Relaxed surfaces of AgIn3P2Te2 (P-4m2)

Miller indices refer to the conventional cell with roughly a = 4.4 Å, c = 12.8 Å. A slab's termination, or an adsorbate's site, needn't be the most stable one. Unless it was free, the lattice is the bulk crystal's, which may come from another functional.

A (114) slab (5 Ag, 15 In, 10 P and 10 Te atoms), relaxed in r2SCAN+rVV10 with the first 8 atoms held:
40
Lattice="6.0823 0 0 0 17.5351 0 0 0 23.6089" pbc="T T F"
In 0 0.261 11.581
Te 1.521 2.587 11.71
P 1.521 15.721 11.693
Ag 0 4.877 11.804
In 0 13.644 11.804
Te 1.521 7.167 11.899
P 1.521 11.568 11.916
In 0 9.493 12.028
Te 1.553 6.875 6.734
P 1.688 2.429 7.264
Te 1.701 11.532 7.318
P 1.667 15.774 7.398
In 0.531 4.609 7.841
In 0.452 0.374 7.975
Ag 0.586 9.066 7.998
In 0.32 13.796 8.099
Ag 2.542 7.126 9.283
In 3.127 2.443 9.383
P 4.542 0.299 9.531
Te 4.438 4.915 9.541
In 3.034 15.743 9.575
Te 4.532 9.191 9.706
In 3.015 11.519 9.796
P 4.516 13.637 9.762
P 4.516 13.651 13.847
In 3.015 15.77 13.813
Te 4.532 0.563 13.903
In 3.034 11.546 14.034
Te 4.438 4.838 14.068
P 4.542 9.455 14.078
In 3.127 7.31 14.226
Ag 2.542 2.628 14.326
In 0.32 13.492 15.51
Ag 0.586 0.687 15.611
In 0.452 9.379 15.634
In 0.531 5.144 15.767
P 1.667 11.514 16.211
P 1.688 7.324 16.345
Te 1.701 15.756 16.291
Te 1.553 2.879 16.875

A (114) slab (8 Ag, 24 In, 16 P and 16 Te atoms), relaxed in r2SCAN+rVV10 with the first 22 atoms held:
64
Lattice="6.0823 0 0 0 17.5351 0 0 0 30.18" pbc="T T F"
Te 1.521 7.167 11.899
P 1.521 11.568 11.916
In 0 9.493 12.028
In 3.041 15.686 13.771
Te 4.562 0.477 13.9
P 4.562 13.611 13.884
Ag 3.041 2.767 13.995
In 3.041 11.534 13.995
Te 4.562 5.057 14.089
P 4.562 9.458 14.106
In 3.041 7.383 14.219
In 0 13.576 15.961
P 1.521 11.501 16.074
Te 1.521 15.902 16.091
Ag 0 0.657 16.185
In 0 9.425 16.185
Te 1.521 2.947 16.28
P 1.521 7.348 16.296
In 0 5.273 16.409
In 3.041 11.466 18.152
P 4.562 9.391 18.264
Te 4.562 13.793 18.281
Te 1.557 6.89 6.745
P 1.687 2.423 7.252
Te 1.711 11.56 7.331
P 1.68 15.798 7.409
In 0.543 4.607 7.828
In 0.445 0.383 7.999
Ag 0.603 9.092 8.003
In 0.335 13.823 8.127
Ag 2.567 7.184 9.281
In 3.117 2.437 9.379
Te 4.405 4.928 9.474
P 4.569 0.323 9.595
In 3.059 15.766 9.58
Te 4.541 9.221 9.701
In 3.034 11.554 9.805
P 4.54 13.662 9.796
In 0.058 0.29 11.649
Te 1.526 2.658 11.706
Ag 5.989 4.902 11.712
P 1.55 15.727 11.695
In 0.024 13.66 11.853
In 3.065 7.299 18.327
Te 4.567 0.766 18.474
In 3.099 3.134 18.531
P 4.591 5.232 18.485
Ag 2.947 16.057 18.468
P 1.499 7.297 20.384
In 6.075 9.405 20.375
Te 1.5 11.738 20.479
P 1.528 3.101 20.585
In 0.018 5.194 20.6
Te 1.364 16.031 20.706
In 0.075 0.987 20.801
Ag 5.608 13.775 20.899
In 3.377 7.136 22.053
In 3.486 3.041 22.181
Ag 3.644 11.867 22.177
In 3.584 16.352 22.352
P 4.721 5.161 22.77
Te 4.752 9.399 22.849
P 4.729 1.001 22.928
Te 4.598 14.07 23.435
